Relaxed point defects in SnSi8Ge (I-4)

Each is one defect in a periodic cell, named by the atoms that it adds and removes. Nearby atoms may have rearranged, and its site needn't be the most stable one. Unless it was free, the lattice is the bulk crystal's, which may come from another functional.

One Sn vacancy (Ge5Si40Sn4, charge +2), relaxed in r2SCAN+rVV10:
49
Lattice="0 8.7839 -5.5637 8.7839 0 -5.5637 -4.3919 -4.3919 -8.3456" pbc="T T T"
Si 1.707 3.539 -16.653
Si 2.542 5.338 -15.406
Ge 4.332 0.063 -15.337
Si 0.887 1.867 -15.198
Si -0.98 2.712 -13.957
Si 2.616 0.937 -13.862
Sn 4.394 4.388 -13.9
Si -1.831 0.933 -12.683
Si 1.866 -0.913 -12.635
Ge 0.011 4.397 -12.546
Si 5.324 -2.473 -12.444
Si 3.453 2.557 -12.375
Si 5.335 6.227 -12.38
Si 3.498 -1.764 -11.166
Si 5.287 1.724 -11.162
Si -3.447 1.777 -11.194
Si -1.766 5.254 -11.172
Si 3.498 7.033 -11.156
Sn 0.01 0.024 -11.143
Si 1.728 3.521 -11.082
Si 7.064 5.225 -11.111
Si -2.533 3.476 -9.858
Si 6.249 3.407 -9.815
Si 2.549 5.347 -9.832
Si -0.935 -1.829 -9.654
Ge 4.458 -0.011 -9.715
Si 0.96 1.859 -9.622
Si 7.752 6.738 -9.473
Si 0.873 -2.64 -8.388
Si -2.675 -0.857 -8.397
Si -0.88 2.642 -8.398
Si 0.839 6.147 -8.382
Si 2.667 0.861 -8.322
Si 7.938 2.63 -8.35
Sn 4.393 4.374 -8.34
Si 6.21 -0.92 -8.249
Si 1.862 -0.947 -7.083
Si -1.849 0.936 -7.084
Si 1.763 7.904 -7.107
Si 7.099 0.884 -6.995
Ge 0.027 4.367 -6.978
Si 3.529 2.486 -6.854
Sn 0.009 0.009 -5.579
Si 5.374 1.7 -5.557
Si 1.79 3.485 -5.574
Ge 4.365 -0.011 -4.181
Si -0.963 -1.854 -4.119
Si 0.949 1.883 -4.095
Si 2.61 0.925 -2.753

One Sn vacancy (Ge5Si40Sn4, charge -2), relaxed in r2SCAN+rVV10:
49
Lattice="0 8.7839 -5.5637 8.7839 0 -5.5637 -4.3919 -4.3919 -8.3456" pbc="T T T"
Si 1.741 3.492 -16.704
Si 2.514 5.349 -15.45
Ge 4.324 0.108 -15.411
Si 0.836 1.923 -15.195
Si -1.116 2.776 -14.047
Si 2.585 0.919 -13.879
Sn 4.368 4.376 -13.934
Si 5.039 -2.641 -12.742
Si -1.896 0.997 -12.707
Si 1.865 -0.928 -12.604
Ge -0.077 4.418 -12.573
Si 3.449 2.533 -12.377
Si 5.377 6.156 -12.381
Si -3.627 1.869 -11.355
Si -1.931 5.309 -11.286
Sn -0.045 0.038 -11.165
Si 3.541 7.021 -11.159
Si 3.571 -1.715 -11.137
Si 5.308 1.742 -11.104
Si 1.698 3.519 -11.115
Si 7.095 5.219 -11.016
Si -2.583 3.472 -9.96
Si 7.795 7.238 -9.949
Si 2.543 5.33 -9.845
Si -1.004 -1.811 -9.651
Si 6.353 3.355 -9.703
Ge 4.553 -0.022 -9.609
Si 0.951 1.854 -9.614
Si 0.847 -2.619 -8.412
Si -2.745 -0.833 -8.359
Si -0.923 2.663 -8.43
Si 0.822 6.155 -8.435
Si 2.71 0.881 -8.297
Sn 4.418 4.361 -8.332
Si 6.378 -0.883 -8.067
Si 7.981 2.44 -8.133
Si 1.87 -0.946 -7.071
Si -1.867 0.95 -7.087
Si 1.409 8.056 -7.073
Ge 0.019 4.382 -6.992
Si 3.662 2.443 -6.787
Si 7.864 0.425 -6.335
Sn -0.002 0.012 -5.56
Si 5.602 1.57 -5.552
Si 1.827 3.476 -5.587
Ge 4.373 0.014 -4.151
Si -1.041 -1.894 -4.149
Si 0.938 1.915 -4.071
Si 2.587 0.89 -2.766

One Sn vacancy (Ge5Si40Sn4, charge +1, atomic moments summing to 0.4 μB), loosely relaxed in r2SCAN+rVV10:
49
Lattice="0 8.7839 -5.5637 8.7839 0 -5.5637 -4.3919 -4.3919 -8.3456" pbc="T T T"
Si 1.715 3.547 -16.655
Si 2.547 5.361 -15.417
Ge 4.333 0.049 -15.323
Si 0.855 1.892 -15.196
Si -1.051 2.754 -13.984
Si 2.598 0.939 -13.869
Sn 4.393 4.39 -13.91
Si -1.826 0.948 -12.687
Si 1.875 -0.923 -12.634
Ge -0.005 4.399 -12.556
Si 5.274 -2.562 -12.499
Si 3.449 2.558 -12.384
Si 5.346 6.228 -12.39
Si 3.528 -1.739 -11.163
Si 5.288 1.733 -11.161
Si -3.445 1.765 -11.182
Si -1.777 5.267 -11.181
Si 3.511 7.035 -11.158
Sn 0.012 0.016 -11.145
Si 1.722 3.523 -11.09
Si 7.077 5.218 -11.113
Si -2.523 3.48 -9.863
Si 6.259 3.405 -9.803
Si 2.538 5.354 -9.838
Ge 4.449 -0.002 -9.716
Si -0.97 6.91 -9.689
Si -0.949 -1.824 -9.646
Si 0.964 1.856 -9.62
Si 7.762 6.737 -9.478
Si 0.874 -2.631 -8.39
Si -2.674 -0.867 -8.354
Si -0.878 2.64 -8.396
Si 0.84 6.16 -8.384
Si 6.208 -0.914 -8.271
Si 2.683 0.875 -8.316
Si 7.946 2.608 -8.336
Sn 4.393 4.384 -8.344
Si 1.865 -0.938 -7.079
Si -1.851 0.939 -7.083
Si 7.223 0.79 -6.983
Ge 0.051 4.367 -6.988
Si 1.567 7.979 -7.049
Si 3.574 2.482 -6.841
Sn 0.007 0.007 -5.569
Si 5.442 1.665 -5.572
Si 1.817 3.483 -5.573
Ge 4.365 0.001 -4.173
Si 0.962 1.889 -4.093
Si 2.598 0.908 -2.735

One Sn vacancy (Ge5Si40Sn4, charge -1, atomic moments summing to 0.4 μB), relaxed in r2SCAN+rVV10:
49
Lattice="0 8.7839 -5.5637 8.7839 0 -5.5637 -4.3919 -4.3919 -8.3456" pbc="T T T"
Si 1.747 3.496 -16.706
Si 2.516 5.345 -15.451
Ge 4.326 0.122 -15.427
Si 0.851 1.921 -15.202
Si -1.089 2.769 -14.03
Si 2.594 0.933 -13.879
Sn 4.371 4.378 -13.937
Si 5.062 -2.62 -12.748
Si -1.892 0.989 -12.713
Si 1.875 -0.923 -12.621
Ge -0.066 4.42 -12.565
Si 3.454 2.544 -12.371
Si 5.363 6.149 -12.365
Si -3.621 1.883 -11.362
Si -1.922 5.311 -11.276
Sn -0.045 0.032 -11.175
Si 3.521 7.018 -11.156
Si 3.558 -1.723 -11.143
Si 5.307 1.745 -11.101
Si 1.696 3.524 -11.107
Si 7.084 5.205 -11.017
Si -2.579 3.474 -9.959
Si 7.792 7.22 -9.965
Si 2.542 5.331 -9.835
Si -0.988 -1.812 -9.656
Si 6.352 3.35 -9.695
Ge 4.554 -0.02 -9.615
Si 0.956 1.845 -9.626
Si 0.852 -2.624 -8.407
Si -2.739 -0.817 -8.386
Si -0.925 2.649 -8.439
Si 0.812 6.15 -8.421
Si 2.701 0.873 -8.304
Sn 4.415 4.367 -8.33
Si 7.978 2.452 -8.119
Si 6.357 -0.891 -8.045
Si 1.861 -0.944 -7.073
Si -1.871 0.947 -7.087
Si 1.464 8.03 -7.072
Ge 0.008 4.367 -6.998
Si 3.637 2.448 -6.807
Si 7.883 0.416 -6.306
Sn -0.004 0.021 -5.56
Si 1.811 3.478 -5.586
Si 5.545 1.589 -5.546
Ge 4.37 -0.007 -4.153
Si -1.033 -1.875 -4.14
Si 0.932 1.915 -4.07
Si 2.586 0.902 -2.761

One Ge vacancy (Ge4Si40Sn5, charge +2), relaxed in r2SCAN+rVV10:
49
Lattice="0 8.7839 -5.5637 8.7839 0 -5.5637 -4.3919 -4.3919 -8.3456" pbc="T T T"
Si 1.741 3.483 -16.638
Si 2.564 5.293 -15.357
Ge 4.387 -0.005 -15.329
Si 0.928 1.839 -15.165
Si 2.642 0.837 -13.885
Si -0.909 2.638 -13.945
Sn 4.453 4.321 -13.88
Si -1.845 0.92 -12.657
Si 1.909 -0.944 -12.543
Ge -0.018 4.362 -12.52
Si 5.309 -2.476 -12.375
Si 3.37 2.478 -12.384
Si 5.305 6.234 -12.4
Si 5.403 2.064 -11.434
Si -3.501 1.717 -11.184
Sn -0.015 -0.018 -11.122
Si 1.719 3.52 -11.072
Si -1.764 5.254 -11.127
Si 7.076 5.337 -11.117
Si 3.505 7.032 -11.12
Si 3.561 -1.718 -11.001
Si -2.511 3.415 -9.888
Si 6.259 3.533 -9.849
Si 2.52 5.341 -9.83
Si -0.926 -1.873 -9.608
Si 0.99 1.819 -9.642
Si 7.857 6.962 -9.617
Si 7.899 2.648 -8.405
Si -0.839 2.667 -8.404
Si 0.858 6.16 -8.368
Si 0.881 -2.696 -8.349
Si -2.663 -0.897 -8.338
Si 6.095 -0.925 -8.32
Sn 4.372 4.392 -8.331
Si 2.595 0.861 -8.225
Si 1.872 -0.998 -7.062
Si -1.802 0.929 -7.144
Si 6.854 0.965 -7.14
Si 1.839 7.871 -7.074
Ge 0.004 4.405 -6.976
Si 3.491 2.514 -6.819
Sn 0.002 0.013 -5.563
Sn 8.742 0.036 -5.579
Si 1.727 3.496 -5.557
Si 5.309 1.727 -5.53
Si -0.984 -1.859 -4.104
Ge 4.403 -0.012 -4.148
Si 0.953 1.857 -4.071
Si 2.654 0.891 -2.75

One Ge vacancy (Ge4Si40Sn5, charge +4), relaxed in r2SCAN+rVV10:
49
Lattice="0 8.7839 -5.5637 8.7839 0 -5.5637 -4.3919 -4.3919 -8.3456" pbc="T T T"
Si 1.7 3.414 -16.642
Si 2.512 5.212 -15.359
Ge 4.38 0.011 -15.34
Si 0.897 1.804 -15.157
Si 2.648 0.848 -13.91
Si -0.897 2.653 -13.925
Sn 4.457 4.348 -13.887
Si 1.813 -0.939 -12.653
Si -1.848 0.969 -12.624
Ge 0.012 4.374 -12.526
Si 5.409 -2.449 -12.376
Si 3.377 2.466 -12.373
Si 5.309 6.217 -12.359
Si 5.432 2.091 -11.472
Si 3.365 -2.131 -11.414
Si -3.504 1.741 -11.165
Sn -0.024 -0.019 -11.118
Si 1.746 3.549 -11.082
Si -1.722 5.244 -11.11
Si 7.089 5.315 -11.099
Si 3.519 7.067 -11.113
Si -2.52 3.44 -9.876
Si 6.261 3.507 -9.834
Si 2.547 5.362 -9.844
Si 0.934 1.868 -9.676
Si -0.88 6.916 -9.686
Si -0.943 -1.861 -9.619
Si 7.842 6.943 -9.591
Si 0.857 -2.676 -8.381
Si -2.666 -0.863 -8.376
Si -0.861 2.699 -8.402
Si 7.923 2.656 -8.408
Sn 4.363 4.377 -8.35
Si 0.915 6.153 -8.343
Si 6.463 -1.021 -8.077
Si 2.316 1.009 -8.034
Si -1.787 0.934 -7.16
Si 1.909 -1.025 -7.102
Si 6.872 1.017 -7.101
Si 1.862 7.884 -7.054
Ge 0.007 4.416 -6.967
Si 3.444 2.574 -6.785
Sn 0.04 0.065 -5.586
Si 5.232 1.698 -5.561
Sn 8.74 0.007 -5.546
Si 1.716 3.556 -5.513
Ge 4.391 -0.008 -4.124
Si 0.973 1.881 -4.061
Si 2.65 0.9 -2.745

One Ge vacancy (Ge4Si40Sn5, charge -2), loosely relaxed in r2SCAN+rVV10:
49
Lattice="0 8.7839 -5.5637 8.7839 0 -5.5637 -4.3919 -4.3919 -8.3456" pbc="T T T"
Si 1.756 3.472 -16.638
Si 2.639 5.261 -15.383
Ge 4.423 0.011 -15.286
Si 0.976 1.822 -15.133
Si -0.894 2.644 -13.952
Si 2.709 0.858 -13.778
Sn 4.475 4.315 -13.792
Si -1.817 0.929 -12.61
Si 5.304 6.486 -12.638
Si 2.022 -0.986 -12.469
Ge 0.051 4.356 -12.499
Si 5.284 -2.588 -12.448
Si 3.58 2.422 -12.232
Si -3.498 1.751 -11.17
Si 6.95 5.359 -11.218
Si 3.534 6.978 -11.155
Sn 0.07 -0.022 -11.087
Si -1.733 5.277 -11.125
Si 1.799 3.442 -11.041
Si 3.749 -1.714 -10.89
Si 5.386 1.513 -10.908
Si -2.476 3.439 -9.855
Si 6.221 3.508 -9.91
Si 2.474 5.353 -9.817
Si 7.83 6.923 -9.67
Si -0.895 -1.884 -9.588
Si 1.137 1.753 -9.531
Si 5.26 -0.318 -9.068
Si 0.962 -2.695 -8.36
Si -0.795 2.593 -8.382
Si 7.847 2.708 -8.372
Si 0.703 6.209 -8.446
Si -2.618 -0.899 -8.287
Si 3 0.752 -8.274
Sn 4.368 4.386 -8.312
Si 6.698 0.917 -7.31
Si 1.917 -0.951 -7.054
Si 1.806 7.843 -7.102
Si -1.822 0.948 -7.036
Ge -0.027 4.425 -6.98
Si 3.484 2.527 -6.762
Sn 8.63 0.01 -5.708
Sn 0.033 -0.04 -5.568
Si 5.361 1.756 -5.531
Si 1.72 3.518 -5.524
Ge 4.399 -0.021 -4.171
Si -1.262 -1.704 -4.079
Si 0.9 1.873 -4.047
Si 2.643 0.896 -2.752

One Ge vacancy (Ge4Si40Sn5, charge +1, atomic moments summing to 0.4 μB), loosely relaxed in r2SCAN+rVV10:
49
Lattice="0 8.7839 -5.5637 8.7839 0 -5.5637 -4.3919 -4.3919 -8.3456" pbc="T T T"
Si 1.731 3.47 -16.648
Si 2.536 5.284 -15.387
Ge 4.394 -0.002 -15.306
Si 0.923 1.839 -15.159
Sn 4.372 -4.339 -13.887
Si 2.636 0.84 -13.868
Si -0.912 2.642 -13.937
Sn 4.449 4.344 -13.896
Si -1.851 0.907 -12.661
Si 1.855 -0.963 -12.578
Ge -0.032 4.373 -12.501
Si 3.385 2.5 -12.384
Si 5.311 6.272 -12.426
Si 5.286 -2.471 -12.329
Si 5.399 2.034 -11.374
Si -3.496 1.714 -11.173
Sn -0.019 -0.011 -11.113
Si 1.712 3.504 -11.062
Si -1.77 5.279 -11.085
Si 7.071 5.341 -11.132
Si 3.494 7.021 -11.136
Si 3.478 -1.686 -11.007
Si -2.491 3.406 -9.871
Si 6.255 3.551 -9.838
Si 2.5 5.347 -9.83
Si -0.933 -1.874 -9.599
Si 1.066 1.77 -9.62
Si 7.86 6.954 -9.615
Si 2.836 0.734 -8.385
Si -0.794 2.637 -8.401
Si 7.903 2.659 -8.389
Si 0.828 6.181 -8.373
Si 0.882 -2.702 -8.345
Si -2.663 -0.906 -8.305
Si 5.989 -0.8 -8.336
Sn 4.353 4.392 -8.32
Si 1.897 -0.978 -7.1
Si -1.798 0.93 -7.12
Si 6.898 0.965 -7.096
Si 1.833 7.874 -7.062
Ge 0.01 4.404 -6.981
Si 3.476 2.457 -6.882
Sn 0.031 -0.007 -5.575
Si 5.286 1.729 -5.563
Si 1.745 3.474 -5.578
Ge 4.393 -0.015 -4.167
Si -1.035 -1.805 -4.068
Si 0.948 1.859 -4.074
Si 2.651 0.889 -2.748

One Ge vacancy (Ge4Si40Sn5, charge -1, atomic moments summing to 0.4 μB), loosely relaxed in r2SCAN+rVV10:
49
Lattice="0 8.7839 -5.5637 8.7839 0 -5.5637 -4.3919 -4.3919 -8.3456" pbc="T T T"
Si 1.76 3.475 -16.637
Si 2.631 5.253 -15.364
Ge 4.418 0.011 -15.285
Si 0.979 1.836 -15.123
Si -0.9 2.647 -13.939
Si 2.707 0.862 -13.778
Sn 4.469 4.293 -13.796
Si 5.313 6.458 -12.673
Si -1.817 0.922 -12.615
Si 2.022 -0.98 -12.475
Ge 0.048 4.358 -12.488
Si 5.286 -2.587 -12.448
Si 3.58 2.415 -12.227
Si -3.505 1.739 -11.177
Si 6.954 5.366 -11.226
Si 3.542 6.995 -11.168
Sn 0.061 -0.026 -11.095
Si -1.755 5.266 -11.11
Si 1.797 3.451 -11.04
Si 3.736 -1.735 -10.888
Si 5.392 1.54 -10.897
Si -2.483 3.417 -9.859
Si 6.23 3.526 -9.909
Si 2.501 5.354 -9.831
Si 7.83 6.924 -9.672
Si -0.898 -1.883 -9.593
Si 1.11 1.762 -9.55
Si 5.24 -0.296 -9.073
Si 0.945 -2.698 -8.352
Si -0.81 2.596 -8.371
Si 7.857 2.72 -8.384
Si 0.743 6.2 -8.422
Si -2.625 -0.902 -8.29
Si 2.935 0.77 -8.261
Sn 4.379 4.402 -8.305
Si 6.712 0.928 -7.331
Si 1.904 -0.963 -7.054
Si 1.82 7.852 -7.093
Si -1.829 0.938 -7.037
Ge -0.017 4.415 -6.978
Si 3.499 2.532 -6.771
Sn 8.627 0.005 -5.71
Sn 0.022 -0.024 -5.55
Si 5.365 1.751 -5.534
Si 1.725 3.513 -5.53
Ge 4.411 -0.021 -4.178
Si -1.214 -1.737 -4.061
Si 0.917 1.875 -4.046
Si 2.654 0.893 -2.753

One Si vacancy (Ge5Si39Sn5, charge +2), loosely relaxed in r2SCAN+rVV10:
49
Lattice="0 8.7839 -5.5637 8.7839 0 -5.5637 -4.3919 -4.3919 -8.3456" pbc="T T T"
Si 1.733 3.474 -16.644
Ge 4.281 0.006 -15.353
Si 2.543 5.292 -15.418
Si 0.909 1.832 -15.2
Si -0.927 2.625 -13.971
Sn 4.405 4.374 -13.894
Si 2.605 0.913 -13.842
Sn 4.643 -3.984 -13.417
Si 1.865 -0.967 -12.661
Si -1.851 0.889 -12.682
Ge -0.008 4.349 -12.562
Si 3.435 2.558 -12.376
Si 5.341 6.23 -12.387
Si 3.459 -1.793 -11.17
Si -3.477 1.699 -11.168
Si 5.276 1.752 -11.162
Si -1.832 5.153 -11.213
Si 3.505 7.031 -11.158
Sn 0.003 0.011 -11.12
Si 1.725 3.531 -11.054
Si 7.083 5.323 -11.082
Si -2.555 3.4 -9.86
Si 6.255 3.471 -9.86
Ge 4.466 -0.043 -9.761
Si 2.52 5.377 -9.818
Si -0.912 -1.921 -9.654
Si 0.948 1.849 -9.622
Si 7.901 7.003 -9.594
Si -2.572 -0.682 -8.588
Si 0.896 -2.669 -8.36
Si 2.657 0.833 -8.35
Si 7.884 2.616 -8.389
Si -0.868 2.668 -8.383
Sn 4.38 4.368 -8.358
Si 0.814 6.18 -8.374
Si 6.201 -0.901 -8.239
Si 1.861 -0.954 -7.081
Si -1.857 0.959 -7.077
Si 7.054 0.942 -6.953
Ge 0.001 4.41 -6.966
Si 1.76 7.943 -6.998
Si 3.476 2.488 -6.882
Sn -0.008 -0.027 -5.578
Si 5.281 1.704 -5.588
Si 1.747 3.459 -5.581
Si -1.047 -1.896 -4.168
Ge 4.399 -0.03 -4.175
Si 0.93 1.845 -4.085
Si 2.633 0.859 -2.779

One Si vacancy (Ge5Si39Sn5, charge -2), relaxed in r2SCAN+rVV10:
49
Lattice="0 8.7839 -5.5637 8.7839 0 -5.5637 -4.3919 -4.3919 -8.3456" pbc="T T T"
Si 1.797 3.498 -16.635
Si 2.686 5.452 -15.633
Ge 4.404 0.019 -15.289
Si 0.929 1.882 -15.161
Si -0.911 2.67 -13.914
Sn 4.339 4.384 -13.943
Si 2.626 0.867 -13.849
Sn 4.394 -4.171 -13.706
Si 2.154 -1.099 -12.611
Si -1.765 0.871 -12.638
Ge -0.137 4.489 -12.507
Si 3.407 2.563 -12.39
Si 5.328 6.242 -12.432
Si 4.419 -2.07 -11.853
Si -3.457 1.711 -11.174
Si 3.499 7.05 -11.17
Sn 0.139 -0.126 -11.117
Si 5.262 1.768 -11.141
Si 1.655 3.544 -11.09
Si 7.05 5.29 -11.11
Si -2.058 5.435 -11.108
Ge 4.456 -0.188 -9.975
Si -2.536 3.478 -9.881
Si 6.253 3.478 -9.853
Si 2.529 5.355 -9.837
Si 7.891 6.934 -9.65
Si 0.96 1.827 -9.638
Si -0.959 6.912 -9.626
Si -1.017 -1.85 -9.515
Si 0.931 -2.683 -8.456
Si 2.726 0.798 -8.424
Si -0.884 2.636 -8.408
Si 7.894 2.658 -8.366
Si 6.132 -0.873 -8.338
Sn 4.393 4.405 -8.331
Si 0.872 6.166 -8.347
Si -2.852 -0.954 -8.109
Si 1.848 -0.951 -7.115
Si 6.951 0.911 -7.073
Si -1.9 0.96 -7.095
Ge 0.011 4.376 -6.969
Si 1.79 7.904 -6.987
Si 3.487 2.472 -6.883
Sn -0.023 -0.005 -5.584
Si 5.319 1.74 -5.591
Si 1.765 3.456 -5.56
Ge 4.42 -0.008 -4.162
Si 0.942 1.839 -4.052
Si 2.656 0.887 -2.711

One Si vacancy (Ge5Si39Sn5, charge -4), loosely relaxed in r2SCAN+rVV10:
49
Lattice="0 8.7839 -5.5637 8.7839 0 -5.5637 -4.3919 -4.3919 -8.3456" pbc="T T T"
Si 1.783 3.512 -16.654
Si 2.581 5.436 -15.509
Ge 4.479 -0.03 -15.218
Si 0.94 1.873 -15.164
Sn 4.383 4.393 -13.959
Si 2.649 0.85 -13.864
Si -0.906 2.683 -13.945
Sn 4.576 -3.976 -13.581
Si 1.945 -1.009 -12.575
Si -1.844 0.952 -12.623
Ge -0.071 4.446 -12.472
Si 3.467 2.536 -12.405
Si 5.336 6.251 -12.418
Si 3.869 -1.947 -11.452
Si -2.045 5.454 -11.348
Si 5.305 1.716 -11.17
Si 3.499 7.043 -11.168
Sn 0.009 -0.07 -11.113
Si -3.511 1.75 -11.136
Si 1.725 3.499 -11.118
Si 7.064 5.323 -11.084
Si 6.272 3.46 -9.864
Si -2.493 3.554 -9.945
Ge 4.39 -0.095 -9.835
Si 2.523 5.332 -9.849
Si -0.996 6.853 -9.69
Si 7.911 7.025 -9.667
Si 0.932 1.846 -9.626
Si -1.029 -1.832 -9.521
Si 0.883 -2.681 -8.414
Si 2.677 0.867 -8.35
Si -0.933 2.624 -8.409
Si 0.851 6.164 -8.38
Si 6.155 -0.87 -8.33
Si 7.899 2.663 -8.34
Sn 4.402 4.395 -8.343
Si -2.835 -1.234 -8.009
Si 1.837 -0.944 -7.089
Si -1.915 0.834 -7.15
Si 7.011 0.903 -7.017
Ge -0.014 4.379 -6.979
Si 1.753 7.898 -6.997
Si 3.456 2.519 -6.835
Sn -0.035 -0.003 -5.568
Si 5.308 1.737 -5.603
Si 1.736 3.504 -5.528
Ge 4.398 0.006 -4.162
Si 0.937 1.851 -4.04
Si 2.647 0.887 -2.704

One Si vacancy (Ge5Si39Sn5, charge +1, atomic moments summing to 0.4 μB), loosely relaxed in r2SCAN+rVV10:
49
Lattice="0 8.7839 -5.5637 8.7839 0 -5.5637 -4.3919 -4.3919 -8.3456" pbc="T T T"
Si 1.756 3.491 -16.665
Ge 4.339 0.02 -15.367
Si 2.526 5.307 -15.405
Si 0.928 1.844 -15.214
Si -0.916 2.639 -13.977
Si 2.636 0.908 -13.873
Sn 4.401 4.373 -13.895
Sn 4.756 -3.74 -13.397
Si 1.872 -0.944 -12.666
Si -1.844 0.904 -12.689
Ge -0.012 4.357 -12.547
Si 3.436 2.549 -12.376
Si 5.345 6.234 -12.391
Si 3.463 -1.802 -11.167
Si -3.486 1.718 -11.188
Si 5.289 1.74 -11.172
Si -1.837 5.146 -11.18
Si 3.502 7.032 -11.162
Sn 0.007 -0.003 -11.134
Si 7.104 5.365 -11.08
Si 1.722 3.527 -11.05
Si 6.263 3.488 -9.882
Ge 4.461 -0.039 -9.756
Si -2.546 3.382 -9.847
Si 2.52 5.376 -9.813
Si -0.939 -1.88 -9.667
Si -1.033 6.88 -9.715
Si 0.936 1.839 -9.622
Si 7.955 7.105 -9.643
Si 0.86 -2.664 -8.366
Si -2.758 -1.018 -8.43
Si -0.911 2.575 -8.358
Si 7.884 2.65 -8.398
Sn 4.39 4.373 -8.363
Si 0.814 6.17 -8.355
Si 2.65 0.83 -8.346
Si 6.211 -0.887 -8.234
Si 1.846 -0.959 -7.079
Si -1.926 0.812 -7.107
Si 7.076 0.966 -6.963
Ge -0.02 4.367 -6.975
Si 1.768 7.96 -6.999
Si 3.479 2.491 -6.885
Sn -0.029 -0.028 -5.579
Si 5.299 1.718 -5.594
Si 1.748 3.465 -5.582
Ge 4.407 -0.022 -4.187
Si 0.926 1.846 -4.092
Si 2.644 0.87 -2.787

One Si vacancy (Ge5Si39Sn5, charge -1, atomic moments summing to 1.3 μB), loosely relaxed in r2SCAN+rVV10:
49
Lattice="0 8.7839 -5.5637 8.7839 0 -5.5637 -4.3919 -4.3919 -8.3456" pbc="T T T"
Si 1.774 3.483 -16.68
Si 2.566 5.337 -15.468
Ge 4.387 -0.01 -15.332
Si 0.946 1.846 -15.208
Si -0.898 2.638 -13.983
Si 2.649 0.879 -13.886
Sn 4.411 4.371 -13.941
Sn 4.661 -3.903 -13.519
Si 1.881 -0.965 -12.65
Si -1.837 0.914 -12.672
Ge 0.009 4.366 -12.551
Si 3.469 2.535 -12.409
Si 5.358 6.233 -12.423
Si 3.609 -1.847 -11.305
Si -3.491 1.719 -11.186
Si 5.31 1.734 -11.181
Si -1.818 5.233 -11.22
Si 3.523 7.03 -11.182
Sn 0.009 -0.027 -11.136
Si 1.752 3.505 -11.096
Si 7.097 5.332 -11.102
Si -2.511 3.428 -9.894
Si 6.281 3.472 -9.882
Ge 4.446 -0.061 -9.802
Si 2.542 5.35 -9.848
Si -0.976 6.875 -9.696
Si 7.933 7.045 -9.667
Si -0.954 -1.879 -9.624
Si 0.956 1.837 -9.64
Si 0.899 -2.678 -8.409
Si 2.679 0.841 -8.366
Si -0.884 2.609 -8.396
Si 7.9 2.631 -8.392
Sn 4.407 4.375 -8.369
Si 0.862 6.155 -8.377
Si -2.731 -1.009 -8.312
Si 6.194 -0.888 -8.301
Si 1.867 -0.961 -7.101
Si -1.874 0.865 -7.115
Si 7.056 0.918 -7.004
Ge 0.007 4.374 -6.985
Si 1.775 7.912 -7.008
Si 3.481 2.498 -6.878
Sn 0.003 -0.025 -5.586
Si 5.312 1.715 -5.624
Si 1.757 3.469 -5.571
Ge 4.415 -0.013 -4.191
Si 0.951 1.839 -4.076
Si 2.658 0.856 -2.763

One Si vacancy (Ge5Si39Sn5, charge -3, atomic moments summing to 0.4 μB), loosely relaxed in r2SCAN+rVV10:
49
Lattice="0 8.7839 -5.5637 8.7839 0 -5.5637 -4.3919 -4.3919 -8.3456" pbc="T T T"
Si 1.798 3.515 -16.629
Ge 4.415 0.009 -15.274
Si 0.938 1.878 -15.158
Sn 4.327 4.398 -13.964
Si -0.904 2.673 -13.923
Si 2.624 0.844 -13.84
Sn 4.435 -4.165 -13.706
Si 2.134 -1.102 -12.561
Si -1.784 0.899 -12.627
Ge -0.107 4.479 -12.495
Si 3.432 2.551 -12.4
Si 5.326 6.245 -12.436
Si 4.413 -2.079 -11.828
Si -3.472 1.724 -11.164
Si -2.047 5.435 -11.181
Si 3.499 7.045 -11.171
Sn 0.114 -0.116 -11.123
Si 5.275 1.752 -11.141
Si 1.683 3.516 -11.105
Si 7.049 5.302 -11.105
Si 2.664 -3.289 -10.079
Ge 4.422 -0.178 -9.954
Si -2.533 3.504 -9.896
Si 6.259 3.473 -9.86
Si 2.533 5.336 -9.848
Si 0.955 1.828 -9.63
Si -0.971 6.897 -9.648
Si 7.887 6.953 -9.649
Si -1.014 -1.845 -9.516
Si 0.929 -2.699 -8.458
Si 2.722 0.819 -8.4
Si -0.898 2.636 -8.413
Si 7.897 2.656 -8.362
Si 0.87 6.162 -8.37
Si 6.133 -0.869 -8.344
Sn 4.399 4.398 -8.33
Si -2.836 -1.003 -8.099
Si 1.848 -0.957 -7.117
Si -1.899 0.937 -7.101
Si 6.959 0.908 -7.058
Ge 0.001 4.381 -6.973
Si 1.788 7.891 -7.006
Si 3.476 2.483 -6.861
Sn -0.019 -0.008 -5.585
Si 5.32 1.749 -5.582
Si 1.757 3.478 -5.548
Ge 4.42 -0.008 -4.162
Si 0.944 1.843 -4.052
Si 2.657 0.889 -2.712

One interstitial Sn atom (Ge5Si40Sn6, charge +2), loosely relaxed in r2SCAN+rVV10:
51
Lattice="0 8.7839 -5.5637 8.7839 0 -5.5637 -4.3919 -4.3919 -8.3456" pbc="T T T"
Si 1.739 3.479 -16.667
Si 2.594 5.274 -15.426
Ge 4.435 0 -15.317
Si 0.983 1.848 -15.168
Si -0.853 2.671 -13.976
Si 2.711 0.898 -13.884
Sn -4.304 4.392 -13.907
Sn 4.468 4.422 -13.908
Si 1.877 -0.922 -12.666
Si -1.994 1.044 -12.733
Ge 0.019 4.326 -12.465
Si 3.509 2.567 -12.441
Si 5.404 6.229 -12.354
Si 3.589 -1.846 -11.28
Sn -0.16 0.104 -11.276
Si 5.394 1.885 -11.268
Si -3.523 1.788 -11.134
Si 1.831 3.503 -11.113
Si -1.676 5.295 -11.064
Si 7.124 5.301 -11.073
Si 3.583 7.042 -11.142
Si -2.499 3.475 -9.865
Si 6.34 3.49 -9.85
Si 2.616 5.326 -9.865
Ge 1.816 -0.823 -9.728
Sn 4.601 0.042 -9.721
Si -0.904 -1.846 -9.622
Si 0.96 1.898 -9.631
Si -0.826 6.918 -9.593
Si 7.868 6.978 -9.615
Si -0.854 2.694 -8.399
Si 7.951 2.652 -8.379
Sn 4.47 4.408 -8.368
Si 0.992 6.117 -8.387
Si 0.907 -2.734 -8.312
Si -2.597 -0.844 -8.329
Si 6.341 -0.946 -8.176
Si 2.67 1.002 -8.182
Si -1.769 0.978 -7.106
Si 1.912 7.863 -7.107
Si 1.886 -0.944 -6.984
Si 7.026 0.975 -7.027
Ge 0.041 4.417 -6.98
Si -3.301 -2.548 -6.898
Si 3.528 2.658 -6.769
Si 5.324 1.734 -5.594
Sn 0.013 0.026 -5.528
Si 1.731 3.518 -5.538
Ge 4.426 0.017 -4.176
Si 0.989 1.877 -4.047
Si 2.697 0.906 -2.772
